Relaxed structures from a DFT study of Si on N's site in InAl7N8 (Cm)

They can include metastable forms and reference structures, such as a clean host or a free molecule. Learned potentials proposed many of the starting structures, and made any amorphous part.

A periodic cell (Al28In4N31Si, charge +4, atomic moments summing to 0.4 μB), relaxed in r2SCAN:
64
Lattice="-5.0701 6.3149 5.4776 5.0701 6.3149 -5.4776 -5.1002 6.3149 -5.4806" pbc="T T T"
Al 0.142 11.162 -8.031
N -0.828 9.556 -7.564
Al -2.596 15.804 -7.392
Al -2.495 12.651 -7.336
N -0.587 12.689 -7.291
Al -2.756 9.433 -7.165
N -2.847 6.293 -5.461
Al -0.816 6.385 -5.509
N 2.086 9.426 -5.502
In -0.021 9.483 -5.524
N -3.002 12.647 -5.508
Al -0.054 12.65 -5.454
In -5.11 12.691 -5.467
N -3.072 15.738 -5.542
N -3.242 9.499 -5.396
Al -2.515 14.198 -4.574
N -0.777 7.883 -4.478
Al 2.565 7.898 -4.493
N -5.734 8.025 -4.46
N -5.795 11 -4.488
Al -2.573 11.084 -4.54
N -0.697 11.177 -4.524
N -5.888 14.494 -4.485
Al -2.644 7.987 -4.43
N -5.177 17.199 -4.444
N 1.999 4.695 -2.773
Al -0.024 7.902 -2.781
Al -5.12 11.087 -2.753
Al -0.043 11.077 -2.787
N -3.216 14.281 -2.797
Al -0.007 4.783 -2.67
N 1.886 7.877 -2.745
Al -5.086 7.959 -2.702
N -3.211 11.07 -2.739
Al -5.112 14.239 -2.742
N -3.07 4.753 -2.649
N -3.188 7.978 -2.619
N -0.672 6.358 -1.963
N -5.791 9.529 -1.991
N -0.739 12.648 -2.003
N -0.583 9.498 -1.865
Al -7.685 12.619 -1.938
N -5.776 12.686 -1.903
Al -2.642 12.676 -1.944
Al -2.469 3.147 -1.836
N -0.56 3.185 -1.83
Al -2.54 6.373 -1.818
Al -2.485 9.581 -1.796
Al 0.141 9.395 -0.164
Al -0.067 3.209 0.048
N -3.18 6.312 -0.007
In -5.175 9.514 -0.035
In -0.117 12.673 -0.049
N -2.888 9.781 0.151
Si -3.323 11.548 0.818
Al -2.562 4.725 0.92
Al -2.676 7.811 0.93
N -5.092 11.37 0.943
N -5.705 7.823 0.994
Al -8.24 10.988 0.962
Al -1.585 9.959 1.609
N -3.216 4.749 2.711
Al -5.116 7.914 2.743
N -3.21 7.915 2.747

A periodic cell (Al56In8N63Si, charge -1), relaxed in r2SCAN:
128
Lattice="-10.1702 -6.3149 -0.003 10.1702 -6.3149 0.003 0.0301 -6.3149 10.9582" pbc="T T T"
N -2.956 -9.587 0.016
Al -0.013 -9.495 0.026
N 1.907 -9.474 0.011
In -5.06 -9.42 0.029
N -8.049 -6.315 0.005
Al -5.507 -6.315 0.045
Si -3.211 -6.316 0.019
In -0.222 -6.314 0.003
N 2.009 -6.315 0.013
Al 5.036 -6.315 0.044
N 6.992 -6.315 0.031
In -5.06 -3.209 0.029
N 1.907 -3.156 0.011
Al -0.012 -3.134 0.026
N -2.956 -3.044 0.017
Al 2.504 -7.878 0.946
Al 2.504 -4.751 0.946
Al -2.54 -11.108 0.966
N -0.654 -10.959 1.026
Al 2.454 -11.014 0.99
Al -7.716 -7.93 0.987
N 4.398 -7.79 1.007
Al 7.631 -7.838 0.969
N 4.398 -4.839 1.006
N -0.654 -1.67 1.026
Al -2.438 -8.122 1.098
N -0.563 -8.089 1.069
N -5.89 -7.837 1.081
N -5.89 -4.792 1.081
Al -2.438 -4.509 1.098
N -0.562 -4.54 1.069
Al 5.056 -4.752 2.75
N -3.187 -11.08 2.771
Al 5.069 -11.065 2.762
Al -0.032 -11.036 2.779
N 1.866 -11.031 2.803
N -8.305 -7.913 2.8
Al -5.101 -7.88 2.759
Al 0.027 -7.922 2.792
N 1.927 -7.912 2.789
Al 5.056 -7.878 2.75
N 6.984 -7.865 2.774
Al 10.139 -7.909 2.782
Al 0.027 -4.707 2.792
N 1.927 -4.717 2.789
N -3.188 -7.939 2.854
N -3.189 -4.692 2.854
N -0.722 -9.477 3.545
N -5.796 -6.315 3.532
N 4.38 -6.315 3.53
N -0.721 -3.153 3.545
Al -2.502 -6.315 3.638
Al -2.506 -12.63 3.658
N -0.591 -12.629 3.676
Al 2.483 -12.63 3.662
Al -7.572 -9.471 3.662
N -5.663 -9.478 3.677
Al -2.609 -9.5 3.7
Al 2.598 -9.474 3.665
N 4.507 -9.466 3.68
Al 7.562 -9.445 3.703
N -0.57 -6.314 3.667
Al 2.499 -6.315 3.667
In -5.064 -12.63 5.484
N -2.951 -12.63 5.478
Al -0.002 -12.629 5.517
N 1.95 -12.63 5.517
In -10.136 -9.482 5.478
N -8.032 -9.472 5.491
Al -5.101 -9.478 5.522
N -3.155 -9.472 5.513
In 0.033 -9.463 5.482
N 2.138 -9.472 5.494
Al 5.07 -9.467 5.524
N 7.015 -9.473 5.515
In -5.06 -6.315 5.482
N -2.954 -6.315 5.487
Al -0.027 -6.315 5.52
N 1.929 -6.315 5.514
Al -2.514 -14.23 6.388
Al 2.577 -14.211 6.441
Al -7.614 -11.051 6.438
Al 7.628 -11.052 6.441
Al -2.514 -11.03 6.389
Al 2.577 -11.048 6.441
Al -2.542 -7.892 6.438
Al 2.556 -7.893 6.44
N -0.635 -14.105 6.476
N -0.635 -11.155 6.477
N -5.743 -10.94 6.492
N 4.449 -10.936 6.504
N -5.721 -8.008 6.501
N 4.426 -8.005 6.496
N -0.663 -7.782 6.491
N -0.664 -4.848 6.492
N -3.164 -14.263 8.139
N -3.164 -10.997 8.14
Al -5.081 -14.206 8.238
Al 0.05 -14.213 8.211
N 1.952 -14.211 8.239
N -8.29 -11.053 8.23
Al -5.081 -11.054 8.238
Al 10.146 -11.059 8.234
Al 0.05 -11.047 8.212
N 1.952 -11.049 8.239
N 6.998 -11.037 8.249
N -3.173 -7.908 8.245
Al -0.024 -7.886 8.232
N 1.881 -7.891 8.233
Al 5.082 -14.232 8.257
Al 5.082 -11.028 8.257
Al -2.469 -12.63 8.86
N -0.579 -12.63 8.897
N -5.765 -9.491 9.022
N 4.406 -9.454 9.024
N -0.708 -6.315 8.998
Al -2.492 -15.771 9.139
N -0.569 -15.78 9.14
Al 2.516 -15.799 9.138
Al -7.643 -12.63 9.085
N -5.777 -12.63 9.072
Al 7.567 -12.63 9.14
Al -2.492 -9.489 9.139
N -0.569 -9.479 9.14
Al 2.517 -9.46 9.138
Al 2.566 -12.63 9.161
N 4.504 -12.63 9.156
In 0.03 -6.315 10.944

A periodic cell (Al56In8N63Si, charge +1, atomic moments summing to 1 μB), relaxed in r2SCAN:
128
Lattice="-10.1702 -6.3149 -0.003 10.1702 -6.3149 0.003 0.0301 -6.3149 10.9582" pbc="T T T"
In -5.066 -9.454 0.002
N -2.948 -9.511 0.024
Al -0.004 -9.485 0.015
N 1.918 -9.463 0.011
Si -3.337 -6.307 0.019
N 2.062 -6.315 0.006
Al 5.052 -6.315 0.035
N 7.01 -6.315 0.027
In -5.064 -3.175 0.003
N 1.919 -3.166 0.011
N -2.946 -3.12 0.028
Al -0.003 -3.142 0.018
Al -2.529 -11.095 0.957
N -0.638 -10.951 1.009
Al 2.475 -10.979 0.999
Al -7.696 -7.965 0.997
Al 2.535 -7.878 0.95
Al 7.642 -7.85 0.962
N 4.419 -7.786 1.004
Al 2.535 -4.75 0.951
N 4.419 -4.843 1.004
N -0.636 -1.675 1.01
N -0.57 -8.048 1.051
N -5.832 -7.83 1.051
N -5.831 -4.801 1.05
N -0.566 -4.577 1.055
Al -2.398 -8.142 1.176
Al -2.397 -4.494 1.18
Al 5.068 -4.752 2.75
N -3.176 -11.069 2.76
Al 5.068 -11.066 2.769
Al -0.025 -11.033 2.772
N 1.88 -11.029 2.788
N -8.29 -7.914 2.785
Al -5.104 -7.877 2.765
Al 0.039 -7.912 2.797
N 1.932 -7.91 2.776
Al 5.069 -7.877 2.75
N 6.995 -7.873 2.765
Al 10.145 -7.909 2.776
Al 0.04 -4.715 2.799
N 1.934 -4.718 2.778
N -3.187 -7.916 2.854
N -3.186 -4.709 2.861
N -0.721 -9.469 3.528
N -5.798 -6.314 3.521
N 4.388 -6.315 3.52
N -0.719 -3.157 3.531
Al -2.501 -12.629 3.65
N -0.585 -12.628 3.666
Al 2.482 -12.629 3.661
Al -7.57 -9.473 3.662
N -5.659 -9.473 3.664
Al -2.606 -9.503 3.708
Al 2.599 -9.47 3.664
N 4.509 -9.47 3.666
Al 7.565 -9.44 3.713
Al -2.49 -6.313 3.68
N -0.567 -6.314 3.668
Al 2.508 -6.315 3.663
N -2.956 -12.63 5.475
Al -0.006 -12.629 5.512
N 1.943 -12.63 5.508
In -10.144 -9.476 5.478
N -8.041 -9.464 5.482
Al -5.108 -9.471 5.513
N -3.159 -9.468 5.513
In 0.025 -9.47 5.48
N 2.128 -9.481 5.484
Al 5.063 -9.474 5.515
N 7.011 -9.478 5.516
In -5.07 -6.315 5.48
N -2.963 -6.316 5.501
Al -0.021 -6.315 5.524
N 1.93 -6.315 5.505
In 5.1 -6.316 5.478
Al -2.522 -14.233 6.377
Al 2.568 -14.207 6.435
Al 2.567 -11.053 6.435
Al 7.629 -11.053 6.445
Al -7.62 -11.044 6.415
Al -2.523 -11.028 6.381
Al -2.541 -7.892 6.443
Al 2.549 -7.902 6.418
N -0.647 -14.097 6.484
N -0.648 -11.162 6.485
N -5.749 -10.936 6.473
N 4.442 -10.938 6.5
N -5.728 -8.007 6.498
N 4.42 -8.009 6.476
N -0.665 -7.785 6.488
N -0.665 -4.846 6.488
N -3.181 -14.269 8.148
Al 0.032 -14.207 8.216
N 1.933 -14.195 8.24
Al 5.087 -14.227 8.245
Al 0.031 -11.054 8.217
N 1.932 -11.066 8.24
Al 10.146 -11.054 8.226
N -8.293 -11.041 8.214
Al -5.104 -11.037 8.209
N -3.18 -10.998 8.155
Al 5.087 -11.034 8.244
Al -0.024 -7.892 8.223
N 1.878 -7.904 8.217
Al 5.067 -7.91 8.211
N 7.005 -11.035 8.259
N -3.165 -7.914 8.256
Al -2.524 -12.637 8.794
Al -7.667 -12.63 9.01
N -5.786 -12.63 9.031
N -0.659 -12.631 8.952
N -5.773 -9.484 9.009
N 4.397 -9.462 9.011
N -0.682 -6.316 9.007
Al -2.483 -15.778 9.128
N -0.568 -15.776 9.141
Al 2.508 -15.787 9.124
Al 2.594 -12.63 9.142
N 4.519 -12.63 9.15
Al 7.586 -12.631 9.138
Al -2.482 -9.484 9.132
N -0.567 -9.484 9.143
Al 2.508 -9.474 9.124
In -10.096 -12.628 10.943
N -7.916 -12.63 10.945
Al -5.786 -12.631 10.933
In -0.051 -12.626 10.956

A periodic cell (Al56In8N63Si, charge +3, atomic moments summing to 1 μB), relaxed in r2SCAN:
128
Lattice="-10.1702 -6.3149 -0.003 10.1702 -6.3149 0.003 0.0301 -6.3149 10.9582" pbc="T T T"
N -2.924 -9.585 0.042
Al 0.021 -9.489 0.019
N 1.923 -9.457 0.017
In -5.051 -9.447 0.003
N 7.06 -6.353 0.042
N -7.973 -6.35 0.019
In -0.02 -6.348 0.025
N 2.095 -6.316 0.022
Al 5.077 -6.312 0.044
N 1.885 -3.211 0.006
In -5.06 -3.143 0.003
N -2.923 -3.13 0.038
Si -3.608 -6.601 0.279
N -5.06 -7.482 0.864
Al -2.525 -11.142 0.991
Al -8.3 -7.969 0.966
Al 2.56 -7.876 0.971
Al 7.694 -7.881 0.983
N 4.441 -7.767 1.022
N -5.867 -4.759 1.045
Al 2.56 -4.756 0.967
N 4.446 -4.812 1.016
N -0.649 -4.642 1.049
N -0.461 -1.685 1.008
N -0.625 -10.937 1.053
Al 2.438 -10.924 1.056
N -0.52 -8.065 1.077
Al -2.476 -4.542 1.147
Al -2.289 -8.34 1.255
Al -5.075 -11.058 2.764
N -3.155 -11.081 2.791
Al 5.044 -11.057 2.772
Al -0.014 -11.045 2.817
N 1.884 -11.031 2.826
N -8.289 -7.912 2.8
Al 0.072 -7.922 2.836
N 1.958 -7.914 2.796
Al 5.088 -7.87 2.766
N 7.034 -7.886 2.771
Al -4.986 -7.836 2.778
N -3.202 -4.753 2.845
Al 0.03 -4.73 2.795
N 1.933 -4.711 2.77
Al -0.052 -14.228 2.86
N -3.095 -7.936 2.892
N -5.794 -6.328 3.499
N 4.403 -6.301 3.528
N -0.729 -3.18 3.538
N -0.703 -9.482 3.556
N -5.636 -9.429 3.615
Al -2.502 -12.643 3.694
N -0.588 -12.635 3.702
Al 2.493 -12.632 3.68
Al -7.553 -9.47 3.652
Al 2.613 -9.464 3.696
N 4.526 -9.465 3.684
Al 7.558 -9.466 3.723
Al -2.449 -6.325 3.711
N -0.543 -6.319 3.681
Al 2.517 -6.309 3.671
Al -2.574 -9.536 3.773
N -2.967 -12.647 5.514
Al -0.009 -12.641 5.549
N 1.94 -12.638 5.517
In 5.096 -12.623 5.483
In -10.14 -9.48 5.489
N -8.032 -9.463 5.471
Al -5.107 -9.46 5.516
In 0.029 -9.494 5.516
N 2.129 -9.49 5.504
Al 5.065 -9.477 5.54
N 7.011 -9.483 5.536
N -2.966 -6.323 5.511
Al -0.005 -6.322 5.533
N 1.943 -6.317 5.516
In 5.092 -6.319 5.496
N -3.162 -9.494 5.557
Al -2.532 -14.24 6.424
Al 2.565 -14.209 6.444
Al -2.538 -11.062 6.44
Al -7.616 -11.039 6.409
Al 2.549 -7.91 6.421
N -0.655 -14.111 6.514
N -0.663 -11.183 6.517
Al 2.562 -11.064 6.45
Al 7.63 -11.062 6.453
N -5.746 -10.927 6.478
N 4.436 -10.942 6.515
N -5.731 -8.001 6.498
N 4.42 -8.011 6.503
Al -2.54 -7.899 6.451
N -0.666 -7.793 6.486
N -0.665 -4.852 6.482
N -3.199 -14.272 8.233
Al 0.021 -14.213 8.242
Al 5.085 -14.225 8.243
Al 0.012 -11.089 8.239
Al 10.146 -11.052 8.208
N -8.293 -11.044 8.217
Al -5.12 -11.026 8.222
N -3.199 -11.048 8.248
Al -0.032 -7.913 8.213
N 1.87 -7.922 8.224
Al 5.048 -7.915 8.238
N 1.924 -14.194 8.253
N 1.916 -11.088 8.256
Al 5.088 -11.035 8.254
N 7.003 -11.042 8.268
N -3.169 -7.928 8.261
Al -2.551 -12.665 8.912
N -0.703 -12.65 9.023
Al -7.694 -12.644 8.967
N -5.776 -9.475 9.017
N 4.379 -9.463 9.04
N -0.692 -6.325 8.966
Al 2.508 -15.783 9.127
N -5.79 -12.616 9.074
Al 7.572 -12.645 9.126
Al -2.497 -9.489 9.133
N -0.587 -9.502 9.132
Al 2.493 -9.495 9.122
Al -2.47 -15.815 9.153
N -0.56 -15.795 9.158
Al 2.611 -12.639 9.151
N 4.536 -12.629 9.165
In -0.031 -18.865 10.891
Al -6.035 -12.548 10.927
Al -0.043 -9.552 10.938

A periodic cell (Al56In8N63Si, atomic moments summing to 0.5 μB), relaxed in r2SCAN:
128
Lattice="-10.1702 -6.3149 -0.003 10.1702 -6.3149 0.003 0.0301 -6.3149 10.9582" pbc="T T T"
N -2.95 -9.588 0.009
Al 0.002 -9.502 0.019
N 1.915 -9.468 0.009
In -5.056 -9.433 0.014
In -0.14 -6.31 0.031
N 2.037 -6.311 0.014
Al 5.043 -6.313 0.042
N 6.999 -6.315 0.026
In -5.057 -3.191 0.02
N 1.917 -3.154 0.013
Al -0.005 -3.128 0.027
N -2.95 -3.044 0.019
Si -3.282 -6.298 0.074
Al -2.532 -11.114 0.964
N -0.642 -10.961 1.021
Al 2.46 -10.997 0.995
Al -7.694 -7.933 0.985
Al 2.52 -7.879 0.951
N 4.407 -7.786 1.007
Al 7.639 -7.83 0.97
N 4.409 -4.835 1.005
Al 2.522 -4.744 0.951
N -0.644 -1.665 1.024
Al -2.394 -8.151 1.075
N -0.545 -8.084 1.059
N -5.847 -7.815 1.052
N -5.877 -4.783 1.072
Al -2.428 -4.477 1.123
N -0.566 -4.544 1.065
Al 5.063 -4.749 2.749
N -3.181 -11.075 2.768
Al 5.064 -11.058 2.764
Al -0.03 -11.036 2.78
N 1.869 -11.029 2.799
N -8.292 -7.909 2.789
Al -5.1 -7.873 2.752
N -3.18 -7.919 2.81
Al 0.033 -7.922 2.797
N 1.93 -7.91 2.786
Al 5.06 -7.874 2.751
N 6.987 -7.865 2.774
Al 10.145 -7.905 2.782
Al 0.032 -4.703 2.796
N 1.93 -4.713 2.785
N -3.189 -4.693 2.851
N -0.723 -9.474 3.542
N -5.796 -6.312 3.525
N 4.382 -6.31 3.525
N -0.72 -3.149 3.545
Al -2.494 -6.31 3.643
Al -2.507 -12.628 3.662
N -0.59 -12.628 3.68
Al 2.482 -12.627 3.663
Al -7.572 -9.467 3.661
N -5.659 -9.468 3.666
Al -2.609 -9.495 3.691
Al 2.595 -9.471 3.667
N 4.505 -9.465 3.677
Al 7.562 -9.441 3.707
N -0.568 -6.313 3.662
Al 2.501 -6.312 3.665
N -2.959 -12.633 5.487
Al -0.008 -12.631 5.521
N 1.942 -12.63 5.515
In -10.141 -9.475 5.484
N -8.038 -9.465 5.487
Al -5.106 -9.471 5.514
N -3.158 -9.472 5.511
In 0.023 -9.475 5.487
N 2.127 -9.48 5.492
Al 5.062 -9.473 5.52
N 7.01 -9.479 5.516
In -5.067 -6.315 5.479
N -2.96 -6.321 5.48
Al -0.025 -6.316 5.517
N 1.929 -6.314 5.51
In 5.097 -6.316 5.483
Al -2.523 -14.238 6.385
Al 2.569 -14.207 6.441
Al 2.566 -11.052 6.442
Al 7.627 -11.061 6.435
Al -7.618 -11.046 6.426
Al -2.525 -11.034 6.397
Al -2.541 -7.892 6.435
Al 2.547 -7.899 6.428
N -0.646 -14.099 6.494
N -0.649 -11.164 6.495
N -5.745 -10.934 6.48
N 4.44 -10.939 6.502
N -5.728 -8.007 6.5
N 4.419 -8.01 6.483
N -0.665 -7.784 6.487
N -0.666 -4.849 6.486
N -3.183 -14.279 8.152
Al 0.034 -14.212 8.228
N 1.935 -14.199 8.244
Al 0.028 -11.055 8.229
N 1.931 -11.063 8.245
Al 10.144 -11.06 8.227
N -8.294 -11.045 8.22
Al -5.102 -11.046 8.224
N -3.175 -11.018 8.18
Al 5.082 -11.035 8.25
N 6.998 -11.046 8.244
N -3.171 -7.914 8.243
Al -0.026 -7.89 8.226
N 1.875 -7.901 8.224
Al 5.063 -7.907 8.224
Al 5.083 -14.231 8.251
Al -2.512 -12.67 8.827
Al -7.662 -12.631 9.047
N -5.793 -12.631 9.033
N -0.649 -12.636 8.957
N -5.77 -9.487 9.017
N 4.396 -9.464 9.018
N -0.698 -6.318 9.001
Al -2.489 -15.798 9.133
N -0.57 -15.785 9.142
Al 2.511 -15.793 9.132
Al 7.575 -12.635 9.138
Al -2.488 -9.477 9.144
N -0.57 -9.48 9.146
Al 2.507 -9.469 9.133
Al 2.581 -12.63 9.157
N 4.51 -12.632 9.154
In -10.114 -12.63 10.939
N -7.968 -12.625 10.949
Al -5.608 -12.602 10.942

A periodic cell (Al56In8N63Si, charge +2, atomic moments summing to 0.5 μB), relaxed in r2SCAN:
128
Lattice="-10.1702 -6.3149 -0.003 10.1702 -6.3149 0.003 0.0301 -6.3149 10.9582" pbc="T T T"
N -2.904 -9.625 0.043
Al 0.003 -9.509 0.029
N 1.912 -9.452 0.013
In 5.091 -9.447 0.003
In -0.054 -6.358 0.042
N 7.029 -6.353 0.042
N 2.076 -6.306 0.02
Al 5.07 -6.308 0.048
Al -0.036 -3.179 0.029
N 1.939 -3.166 0.028
N -2.964 -3.121 0.028
Si -3.618 -6.604 0.269
N -5.283 -7.548 0.9
Al -2.501 -11.159 0.992
N -0.601 -10.981 1.043
Al -7.804 -7.932 0.963
Al 2.543 -7.87 0.973
Al 7.648 -7.88 0.983
N 4.419 -7.758 1.027
Al 2.559 -4.757 0.972
N 4.44 -4.815 1.018
N -0.657 -4.628 1.041
N -0.609 -1.697 1.022
Al 2.43 -10.921 1.052
N -0.529 -8.091 1.086
N -5.892 -4.715 1.076
Al -2.503 -4.543 1.113
Al -2.34 -8.255 1.195
Al -5.071 -11.066 2.761
N -3.149 -11.099 2.793
Al -0.016 -11.059 2.815
N 1.881 -11.03 2.83
Al 5.048 -11.049 2.778
N -8.237 -7.906 2.761
Al 0.053 -7.939 2.832
N 1.946 -7.915 2.797
Al 5.072 -7.872 2.769
N 7.002 -7.892 2.782
Al 10.155 -7.922 2.793
Al -4.993 -7.848 2.79
N -3.197 -4.75 2.836
Al 0.017 -4.731 2.791
N 1.922 -4.714 2.773
N -3.111 -7.959 2.909
N -5.785 -6.322 3.513
N 4.391 -6.301 3.53
N -0.712 -3.17 3.534
N -0.697 -9.499 3.568
N -5.64 -9.444 3.626
Al -2.493 -12.66 3.689
N -0.571 -12.66 3.696
Al 2.501 -12.623 3.681
Al -7.553 -9.478 3.657
Al 2.604 -9.466 3.696
N 4.514 -9.464 3.692
Al 7.567 -9.464 3.714
Al -2.462 -6.339 3.697
N -0.55 -6.325 3.681
Al 2.509 -6.31 3.671
Al -2.573 -9.542 3.76
In -5.072 -12.631 5.488
N -2.96 -12.648 5.511
Al -0.006 -12.646 5.544
N 1.945 -12.634 5.518
In 5.104 -12.623 5.49
In -10.148 -9.477 5.49
N -8.039 -9.455 5.472
Al -5.099 -9.459 5.51
In 0.026 -9.494 5.525
N 2.128 -9.488 5.508
Al 5.068 -9.475 5.535
N 7.017 -9.485 5.534
N -2.96 -6.323 5.509
Al -0.012 -6.322 5.535
N 1.939 -6.314 5.516
N -3.156 -9.496 5.556
Al -2.529 -14.238 6.428
Al 2.566 -14.204 6.446
Al -2.528 -11.06 6.435
Al -7.619 -11.034 6.408
Al 2.551 -7.906 6.42
N -0.654 -14.108 6.518
N -0.654 -11.188 6.525
Al 2.563 -11.06 6.455
Al 7.634 -11.064 6.454
N -5.749 -10.921 6.463
N 4.438 -10.94 6.516
N -5.728 -8.001 6.498
N 4.422 -8.009 6.493
Al -2.539 -7.9 6.452
N -0.664 -7.79 6.497
N -0.662 -4.852 6.492
N -3.2 -14.268 8.231
Al 5.087 -14.219 8.245
Al 10.143 -11.053 8.226
N -8.298 -11.033 8.211
Al -5.115 -11.011 8.201
N -3.195 -11.027 8.225
Al -0.031 -7.906 8.229
N 1.873 -7.916 8.222
Al 5.05 -7.911 8.229
Al 0.007 -14.203 8.252
N 1.915 -14.183 8.254
Al 0.006 -11.081 8.258
N 1.915 -11.077 8.263
Al 5.092 -11.037 8.254
N 7.009 -11.046 8.266
N -3.165 -7.921 8.263
Al -2.589 -12.645 8.932
Al -7.688 -12.632 8.961
N -5.802 -12.602 9.01
N -0.728 -12.642 9.032
N -5.787 -9.47 9.009
N 4.388 -9.463 9.032
N -0.676 -6.322 9.006
Al 2.495 -15.775 9.128
Al 7.585 -12.642 9.146
Al -2.494 -9.481 9.145
Al 2.504 -9.484 9.122
Al -2.47 -15.815 9.16
N -0.563 -15.79 9.159
Al 2.602 -12.632 9.154
N 4.525 -12.627 9.165
N -0.574 -9.493 9.16
N -7.891 -12.624 10.95
Al -5.928 -12.446 10.868
In 0.048 -6.326 10.94
In -4.981 -15.786 10.952

A periodic cell (Al56In8N63Si, charge +5), relaxed in r2SCAN:
128
Lattice="-10.1702 -6.3149 -0.003 10.1702 -6.3149 0.003 0.0301 -6.3149 10.9582" pbc="T T T"
In 0.034 -12.56 0.011
N 2.009 -9.498 0.003
Al 5.033 -6.375 0.025
N 7 -6.372 0.009
N -7.881 -6.331 0.026
In -0.013 -6.312 0
N 2.112 -6.328 0.011
N -2.926 -3.179 0.025
Al 0.002 -3.151 0.015
N 1.981 -3.186 0.027
N -2.982 -9.291 0.179
Si -3.493 -7.595 0.825
Al -2.671 -11.215 0.949
Al 2.557 -10.967 1.033
N -0.763 -10.812 1.029
Al -7.787 -7.962 0.988
Al 2.569 -7.886 0.974
Al 7.673 -7.905 0.973
N -5.363 -7.755 0.974
N 4.444 -7.807 1.035
N 4.448 -4.905 1.05
Al 2.549 -4.79 0.984
N -0.601 -4.61 1.039
N -0.581 -1.647 1.008
N -0.373 -8.044 1.051
N -5.75 -4.813 1.057
Al -2.426 -4.571 1.107
Al -1.663 -9.105 1.666
N -3.125 -7.909 2.622
Al 0.004 -14.222 2.788
N -3.164 -11.051 2.767
Al 5.1 -11.069 2.785
Al -0.007 -11.049 2.795
N 1.882 -11.017 2.785
N -8.218 -7.915 2.783
N 2.011 -7.905 2.812
Al 5.099 -7.891 2.773
N 7.029 -7.881 2.768
Al 0.172 -7.805 2.823
N -3.154 -4.77 2.791
Al 5.068 -4.777 2.792
Al 0.054 -4.698 2.796
N 1.955 -4.721 2.788
Al -5.14 -7.893 2.854
N -0.826 -9.409 3.426
N -5.785 -6.319 3.523
N 4.426 -6.326 3.549
N -0.689 -3.15 3.532
Al -2.479 -12.658 3.685
N -0.564 -12.618 3.668
Al 2.493 -12.616 3.688
Al -7.562 -9.49 3.691
N -5.619 -9.481 3.688
Al 2.644 -9.468 3.69
N 4.549 -9.491 3.681
Al 7.595 -9.457 3.704
Al -2.425 -6.297 3.669
N -0.528 -6.293 3.679
Al 2.556 -6.305 3.7
Al -2.731 -9.54 3.831
In 0.038 -15.78 5.498
In -5.058 -12.639 5.507
N -2.946 -12.627 5.502
Al 0.004 -12.625 5.533
N 1.944 -12.627 5.511
In 5.111 -12.625 5.5
N -8.02 -9.464 5.499
In 0.009 -9.456 5.464
N 2.107 -9.481 5.48
Al 5.092 -9.478 5.529
N 7.038 -9.478 5.527
N -2.947 -6.326 5.47
Al 0.017 -6.299 5.544
N 1.957 -6.312 5.521
Al -5.138 -9.471 5.583
N -3.182 -9.467 5.59
Al -2.51 -14.224 6.418
Al 2.565 -11.055 6.437
Al -7.606 -11.048 6.435
Al 2.562 -7.904 6.421
Al 2.569 -14.195 6.45
N -0.641 -14.087 6.505
Al -2.52 -11.059 6.452
N -0.648 -11.143 6.482
Al 7.655 -11.05 6.45
N -5.733 -10.952 6.511
N 4.445 -10.938 6.496
N -5.728 -7.988 6.514
N 4.437 -8.019 6.495
Al -2.519 -7.871 6.465
N -0.646 -7.777 6.489
N -0.646 -4.842 6.501
Al 0.043 -14.19 8.224
Al 5.11 -14.218 8.248
Al 0.032 -11.052 8.223
N 1.926 -11.078 8.243
Al 10.176 -11.051 8.227
N -8.26 -11.049 8.24
Al -5.081 -11.029 8.237
Al 5.101 -11.05 8.225
Al 0.002 -7.881 8.233
N 1.905 -7.894 8.23
Al 5.077 -7.914 8.221
N -3.175 -14.235 8.261
N 1.937 -14.195 8.258
N -3.162 -11.042 8.273
N 7.026 -11.009 8.301
N -3.138 -7.909 8.263
Al -2.512 -12.645 8.925
Al -7.622 -12.634 9.011
N -0.683 -12.626 9.004
N -5.735 -9.473 9.009
N 4.388 -9.472 8.973
N -0.655 -6.298 9.034
Al 2.563 -15.784 9.106
N -5.696 -12.632 9.095
Al 2.615 -12.633 9.136
Al 7.609 -12.634 9.127
Al -2.451 -9.47 9.14
Al 2.493 -9.486 9.094
Al -2.449 -15.753 9.159
N -0.551 -15.77 9.154
N 4.536 -12.626 9.153
N -0.538 -9.475 9.15
Al 0.183 -15.757 10.885
Al -5.791 -12.573 10.932
In 5 -9.612 10.895
In -5.02 -9.479 10.953
